Relaxed structures: I4/mcm V5Si3(100) on F-43m GaN(110)

1 cell of V5Si3(100) on 3 of GaN(110), with [001] along [001]; the film is strained by +2.1% and −4.1% in the plane and +0.8% along its normal. The learned potential PET-MAD placed the film on the substrate, for up to three pairs of terminations. DFT then relaxed up to 6 Å on each side of the interface, with the rest of the substrate held and the rest of the film rigid, and the same atoms of each slab alone.

The interface (36 Ga, 36 N, 18 Si and 30 V atoms), relaxed in r2SCAN+rVV10:
120
Lattice="0 4.4965 0 -9.5386 0 0 0 0 46.08" pbc="T T F"
N -9.536 3.362 6.851
N -6.356 3.362 6.851
N -3.177 3.362 6.851
Ga -7.947 2.466 7.079
Ga -4.767 2.466 7.079
Ga -1.588 2.466 7.079
Ga -9.537 0.015 8.409
Ga -6.357 0.015 8.409
Ga -3.177 0.015 8.409
N -7.947 1.116 8.449
N -4.768 1.116 8.449
N -1.588 1.116 8.449
N -6.358 3.382 10.034
N -3.179 3.382 10.034
N 0.001 3.382 10.034
Ga -7.948 2.258 10.061
Ga -4.768 2.258 10.061
Ga -1.589 2.258 10.061
Ga -6.359 0 11.627
Ga -3.179 0 11.627
Ga 0 0 11.627
N -7.949 1.124 11.627
N -4.769 1.124 11.627
N -1.59 1.124 11.627
Ga -7.949 2.248 13.216
Ga -4.769 2.248 13.216
Ga -1.59 2.248 13.216
N -6.359 3.372 13.216
N -3.179 3.372 13.216
N 0 3.372 13.216
Ga -6.359 0 14.806
Ga -3.179 0 14.806
Ga 0 0 14.806
N -7.949 1.124 14.806
N -4.769 1.124 14.806
N -1.59 1.124 14.806
Ga -7.949 2.248 16.396
Ga -4.769 2.248 16.396
Ga -1.59 2.248 16.396
N -6.359 3.372 16.396
N -3.179 3.372 16.396
N 0 3.372 16.396
Ga -6.359 0 17.986
Ga -3.179 0 17.986
Ga 0 0 17.986
N -7.949 1.124 17.986
N -4.769 1.124 17.986
N -1.59 1.124 17.986
Ga -7.952 2.261 19.535
N -6.344 3.35 19.523
Ga -4.742 2.243 19.587
Ga -1.603 2.232 19.613
N -3.167 3.385 19.61
N -0.018 3.361 19.564
Ga -6.324 0.013 21.061
Ga -0.026 0.008 21.131
N -7.956 1.085 21.064
N -4.734 1.113 21.176
N -1.597 1.139 21.26
Ga -3.168 4.464 21.258
N -6.335 3.281 22.527
Ga -7.962 2.262 22.58
N -9.534 3.406 22.72
Ga -4.752 2.171 22.827
Ga -1.568 2.259 22.915
N -3.173 3.345 22.893
Ga -6.574 4.329 24.061
N -7.859 1.282 24.176
Ga -9.339 0.009 24.307
N -4.875 0.884 24.335
Ga -3.099 4.378 24.637
N -1.636 1.315 24.685
V -7.084 2.269 25.876
V -5.428 0.293 26.061
V -2.202 2.34 26.289
V -0.947 0.154 26.393
Si -7.942 0.033 26.822
Si -4.705 2.495 26.901
V -8.938 2.329 27.639
V -3.653 0.184 27.689
V -6.334 1.273 28.449
Si -1.557 1.264 28.426
Si -1.549 3.501 28.413
V -6.336 3.527 28.473
V -8.974 0.134 29.114
V -3.666 2.402 29.156
Si -4.707 0.16 29.988
Si -7.945 2.378 29.986
V -2.245 0.138 30.523
V -0.861 2.384 30.522
V -7.018 0.137 31.024
V -5.627 2.392 31.021
Si -9.49 0.133 31.553
Si -3.151 2.389 31.55
V -4.191 0.141 32.438
V -8.451 2.383 32.436
Si -6.32 1.262 33.129
V -1.552 1.264 33.126
Si -6.321 3.51 33.125
V -1.553 3.513 33.127
V -8.449 0.136 33.818
V -4.191 2.391 33.817
Si -3.13 0.143 34.674
Si -9.51 2.386 34.673
V -5.602 0.137 35.215
V -7.038 2.386 35.216
V -0.866 0.141 35.779
V -2.238 2.389 35.779
Si -7.909 0.139 36.24
Si -4.731 2.384 36.241
V -3.602 0.137 37.045
V -9.04 2.388 37.045
V -6.323 1.265 37.816
V -6.319 3.51 37.816
Si -1.553 1.265 37.996
Si -1.552 3.512 37.998
V -8.851 0.139 38.507
V -3.792 2.391 38.506
Si -4.612 0.143 39.261
Si -8.035 2.387 39.26

The strained slab of I4/mcm V5Si3(100) alone (18 Si and 30 V atoms), relaxed in r2SCAN+rVV10:
48
Lattice="0 4.4965 0 -9.5386 0 0 0 0 26.88" pbc="T T F"
V -5.546 0.073 6.839
V -7.045 2.321 6.84
V -0.792 0.072 7.281
V -2.26 2.321 7.281
Si -7.903 0.073 7.538
Si -4.688 2.321 7.537
V -3.618 0.073 8.39
V -8.973 2.321 8.391
V -6.295 1.197 9.174
Si -1.526 1.197 9.243
V -6.295 3.445 9.173
Si -1.526 3.445 9.244
V -8.915 0.073 9.887
V -3.676 2.321 9.886
Si -4.693 0.072 10.726
Si -7.897 2.322 10.725
V -2.23 0.074 11.306
V -0.822 2.319 11.306
V -6.998 0.074 11.793
V -5.593 2.321 11.794
Si -9.465 0.067 12.316
Si -3.126 2.323 12.313
V -4.166 0.076 13.201
V -8.426 2.318 13.199
Si -6.295 1.197 13.892
V -1.527 1.199 13.889
Si -6.296 3.445 13.888
V -1.528 3.447 13.89
V -8.424 0.071 14.581
V -4.166 2.326 14.58
Si -3.105 0.077 15.437
Si -9.486 2.32 15.436
V -5.577 0.071 15.978
V -7.013 2.321 15.979
V -0.842 0.075 16.542
V -2.213 2.324 16.541
Si -7.884 0.073 17.003
Si -4.706 2.319 17.004
V -3.577 0.071 17.808
V -9.015 2.323 17.808
V -6.298 1.2 18.579
V -6.294 3.445 18.579
Si -1.528 1.2 18.759
Si -1.527 3.447 18.761
V -8.826 0.074 19.27
V -3.767 2.326 19.269
Si -4.587 0.077 20.024
Si -8.01 2.322 20.023

The interface (36 Ga, 36 N, 18 Si and 30 V atoms), relaxed in r2SCAN+rVV10:
120
Lattice="0 4.4965 0 -9.5386 0 0 0 0 46.08" pbc="T T F"
N -9.536 3.362 6.514
N -6.356 3.362 6.514
N -3.177 3.362 6.514
Ga -7.947 2.466 6.742
Ga -4.767 2.466 6.742
Ga -1.588 2.466 6.742
Ga -9.537 0.015 8.072
Ga -6.357 0.015 8.072
Ga -3.177 0.015 8.072
N -7.947 1.116 8.112
N -4.768 1.116 8.112
N -1.588 1.116 8.112
Ga -7.948 2.258 9.724
Ga -4.768 2.258 9.724
Ga -1.589 2.258 9.724
N -6.358 3.382 9.697
N -3.179 3.382 9.697
N 0.001 3.382 9.697
Ga -6.359 0 11.29
Ga -3.179 0 11.29
Ga 0 0 11.29
N -7.949 1.124 11.29
N -4.769 1.124 11.29
N -1.59 1.124 11.29
Ga -7.949 2.248 12.879
Ga -4.769 2.248 12.879
Ga -1.59 2.248 12.879
N -6.359 3.372 12.879
N -3.179 3.372 12.879
N 0 3.372 12.879
Ga -6.359 0 14.469
Ga -3.179 0 14.469
Ga 0 0 14.469
N -7.949 1.124 14.469
N -4.769 1.124 14.469
N -1.59 1.124 14.469
Ga -7.949 2.248 16.059
Ga -4.769 2.248 16.059
Ga -1.59 2.248 16.059
N -6.359 3.372 16.059
N -3.179 3.372 16.059
N 0 3.372 16.059
Ga -6.359 0 17.649
Ga -3.179 0 17.649
Ga 0 0 17.649
N -7.949 1.124 17.649
N -4.769 1.124 17.649
N -1.59 1.124 17.649
Ga -7.96 2.242 19.248
Ga -4.771 2.26 19.209
N -6.368 3.367 19.235
N -3.167 3.36 19.204
Ga -1.568 2.246 19.252
N -9.533 3.387 19.267
Ga -3.154 0.021 20.749
Ga -6.38 0.012 20.801
N -4.776 1.103 20.763
N -7.95 1.148 20.854
N -1.563 1.126 20.858
Ga -9.524 4.486 20.899
N -3.168 3.3 22.235
Ga -4.776 2.266 22.297
N -6.329 3.412 22.435
Ga -1.566 2.217 22.494
Ga -7.943 2.272 22.494
N 0 3.375 22.535
Ga -3.352 4.319 23.804
Ga -6.298 0.256 23.859
N -4.668 1.24 23.919
N -7.89 1.145 24.033
N -1.764 1.021 24.061
Ga -9.359 4.492 24.215
V -3.389 2.075 25.4
V -1.839 4.467 25.693
Si -0.931 2.222 26.448
Si -4.186 4.319 26.444
V -5.046 2.121 27.312
V -9.511 4.42 27.262
Si -7.289 1.026 27.736
Si -7.291 3.272 27.693
V -2.561 1.031 28.035
V -2.557 3.283 28.05
V -9.357 2.157 28.646
V -5.236 4.389 28.676
Si -0.907 4.419 29.537
Si -4.153 2.143 29.579
V -6.634 2.16 29.99
V -7.958 4.397 29.975
V -1.827 2.165 30.57
V -3.218 4.402 30.568
Si -8.882 2.153 31.072
Si -5.712 4.409 31.082
V -4.657 2.154 31.971
V -0.397 4.408 31.973
V -7.297 1.035 32.661
Si -2.526 1.033 32.664
V -7.298 3.283 32.662
Si -2.527 3.281 32.66
V -0.397 2.162 33.352
V -4.655 4.403 33.353
Si -5.713 2.157 34.228
Si -8.879 4.409 34.229
V -3.242 2.157 34.743
V -1.811 4.405 34.744
V -7.978 2.158 35.327
V -6.615 4.407 35.327
Si -0.938 2.156 35.754
Si -4.116 4.405 35.753
V -5.202 2.159 36.636
V -9.389 4.406 36.637
V -2.53 1.034 37.337
V -2.528 3.281 37.336
Si -7.295 1.036 37.553
Si -7.296 3.283 37.552
V -9.53 2.158 38.002
V -5.061 4.407 38.001
Si -4.242 2.159 38.946
Si -0.818 4.406 38.943
V -1.81 2.161 39.632
V -3.248 4.409 39.627

The strained slab of I4/mcm V5Si3(100) alone (18 Si and 30 V atoms), relaxed in r2SCAN+rVV10:
48
Lattice="0 4.4965 0 -9.5386 0 0 0 0 28" pbc="T T F"
V -3.221 2.188 6.98
V -1.781 4.437 6.978
Si -0.848 2.188 7.717
Si -4.155 4.437 7.718
V -5.013 2.188 8.654
V -9.528 4.436 8.654
Si -7.271 1.064 9.051
Si -7.271 3.312 9.053
V -2.501 1.064 9.352
V -2.501 3.312 9.35
V -9.357 2.188 9.994
V -5.184 4.437 9.994
Si -4.095 2.189 10.902
Si -0.907 4.435 10.902
V -6.6 2.187 11.314
V -7.942 4.437 11.313
V -1.796 2.187 11.915
V -3.207 4.437 11.915
Si -8.85 2.19 12.411
Si -5.692 4.434 12.412
V -4.632 2.184 13.309
V -0.371 4.439 13.311
V -7.271 1.065 13.999
Si -2.5 1.064 14.002
V -7.273 3.313 14
Si -2.501 3.311 13.998
V -0.371 2.192 14.69
V -4.63 4.434 14.691
Si -5.688 2.187 15.566
Si -8.853 4.439 15.567
V -3.216 2.188 16.081
V -1.786 4.435 16.082
V -7.953 2.189 16.665
V -6.589 4.438 16.665
Si -0.913 2.186 17.092
Si -4.09 4.436 17.091
V -5.176 2.189 17.974
V -9.364 4.436 17.975
V -2.505 1.064 18.675
V -2.503 3.312 18.674
Si -7.269 1.066 18.891
Si -7.27 3.313 18.89
V -9.505 2.188 19.34
V -5.035 4.437 19.339
Si -4.216 2.189 20.284
Si -0.793 4.436 20.281
V -1.785 2.192 20.97
V -3.223 4.439 20.965

The interface (36 Ga, 36 N, 18 Si and 30 V atoms), relaxed in r2SCAN+rVV10:
120
Lattice="0 4.4965 0 -9.5386 0 0 0 0 46.08" pbc="T T F"
N -9.536 3.362 6.987
N -6.356 3.362 6.987
N -3.177 3.362 6.987
Ga -7.947 2.466 7.215
Ga -4.767 2.466 7.215
Ga -1.588 2.466 7.215
Ga -9.537 0.015 8.545
Ga -6.357 0.015 8.545
Ga -3.177 0.015 8.545
N -7.947 1.116 8.585
N -4.768 1.116 8.585
N -1.588 1.116 8.585
Ga -7.948 2.258 10.197
Ga -4.768 2.258 10.197
Ga -1.589 2.258 10.197
N -6.358 3.382 10.17
N -3.179 3.382 10.17
N 0.001 3.382 10.17
Ga -6.359 0 11.763
Ga -3.179 0 11.763
Ga 0 0 11.763
N -7.949 1.124 11.763
N -4.769 1.124 11.763
N -1.59 1.124 11.763
Ga -7.949 2.248 13.352
Ga -4.769 2.248 13.352
Ga -1.59 2.248 13.352
N -6.359 3.372 13.352
N -3.179 3.372 13.352
N 0 3.372 13.352
Ga -6.359 0 14.942
Ga -3.179 0 14.942
Ga 0 0 14.942
N -7.949 1.124 14.942
N -4.769 1.124 14.942
N -1.59 1.124 14.942
Ga -7.949 2.248 16.532
Ga -4.769 2.248 16.532
Ga -1.59 2.248 16.532
N -6.359 3.372 16.532
N -3.179 3.372 16.532
N 0 3.372 16.532
Ga -6.359 0 18.122
Ga -3.179 0 18.122
Ga 0 0 18.122
N -7.949 1.124 18.122
N -4.769 1.124 18.122
N -1.59 1.124 18.122
Ga -4.761 2.243 19.716
Ga -1.593 2.246 19.716
Ga -7.948 2.257 19.689
N -6.347 3.365 19.702
N -3.18 3.377 19.731
N -0.006 3.368 19.691
N -7.937 1.107 21.232
Ga 0.001 0.007 21.268
N -4.761 1.121 21.326
N -1.598 1.127 21.309
Ga -6.359 4.496 21.28
Ga -3.169 4.494 21.334
Ga -7.928 2.203 22.835
N -9.517 3.302 22.778
Ga -1.576 2.244 22.919
Ga -4.783 2.273 22.882
N -6.35 3.379 22.869
N -3.189 3.378 22.96
N -7.95 1.102 24.345
N -1.503 1.001 24.378
Ga -9.333 4.325 24.377
Ga -6.44 4.483 24.475
N -4.755 1.291 24.605
Ga -3.252 4.464 24.604
Si -4.542 2.489 25.936
Si -1.308 0.561 26.069
V -5.344 0.246 26.706
V -0.303 2.789 26.673
Si -7.576 3.722 27.094
Si -7.623 1.48 27.174
V -2.875 3.723 27.343
V -2.879 1.501 27.638
V -0.085 0.356 28.137
V -5.578 2.559 28.128
Si -4.477 0.275 29.005
Si -1.203 2.656 28.982
V -6.942 0.322 29.401
V -8.267 2.614 29.426
V -2.126 0.374 30.001
V -3.541 2.565 29.995
Si -9.185 0.355 30.536
Si -6.022 2.58 30.536
V -4.967 0.339 31.412
V -0.707 2.594 31.413
V -7.608 1.469 32.103
Si -2.837 1.467 32.1
V -7.606 3.717 32.102
Si -2.836 3.715 32.104
V -0.707 0.347 32.793
V -4.965 2.589 32.793
Si -6.005 0.34 33.678
Si -9.204 2.597 33.679
V -3.546 0.343 34.207
V -2.124 2.591 34.207
V -8.321 0.344 34.661
V -6.889 2.592 34.661
Si -1.238 0.342 35.253
Si -4.434 2.591 35.251
V -5.446 0.344 36.078
V -0.224 2.59 36.077
Si -7.603 1.467 36.722
Si -7.606 3.716 36.724
V -2.836 1.468 36.829
V -2.838 3.716 36.831
V -0.146 0.344 37.582
V -5.524 2.593 37.581
Si -4.468 0.345 38.414
Si -1.203 2.594 38.414
V -6.894 0.342 38.708
V -8.316 2.585 38.709
V -2.09 0.348 39.136
V -3.586 2.594 39.133

The strained slab of I4/mcm V5Si3(100) alone (18 Si and 30 V atoms), relaxed in r2SCAN+rVV10:
48
Lattice="0 4.4965 0 -9.5386 0 0 0 0 26.88" pbc="T T F"
Si -1.082 0.301 6.841
Si -4.543 2.549 6.842
V -5.345 0.301 7.617
V -0.28 2.549 7.617
Si -7.582 1.425 8.083
Si -7.582 3.673 8.082
V -2.812 1.425 8.263
V -2.812 3.673 8.263
V -0.069 0.301 9.053
V -5.556 2.55 9.054
Si -4.4 0.302 9.857
Si -1.224 2.549 9.858
V -6.906 0.3 10.325
V -8.257 2.55 10.325
V -2.094 0.3 10.884
V -3.531 2.55 10.884
Si -9.161 0.302 11.435
Si -6.003 2.547 11.436
V -4.943 0.297 12.3
V -0.682 2.551 12.301
V -7.584 1.426 12.991
Si -2.812 1.424 12.988
V -7.582 3.674 12.99
Si -2.812 3.673 12.992
V -0.682 0.305 13.681
V -4.941 2.546 13.681
Si -5.981 0.298 14.566
Si -9.18 2.554 14.566
V -3.522 0.301 15.095
V -2.1 2.548 15.095
V -8.297 0.301 15.549
V -6.865 2.55 15.549
Si -1.214 0.299 16.141
Si -4.41 2.549 16.139
V -5.422 0.302 16.966
V -0.2 2.548 16.965
Si -7.579 1.424 17.61
Si -7.582 3.673 17.612
V -2.812 1.426 17.717
V -2.814 3.674 17.718
V -0.122 0.302 18.47
V -5.5 2.55 18.469
Si -4.444 0.303 19.302
Si -1.179 2.551 19.302
V -6.87 0.3 19.596
V -8.291 2.542 19.597
V -2.066 0.306 20.024
V -3.562 2.552 20.02
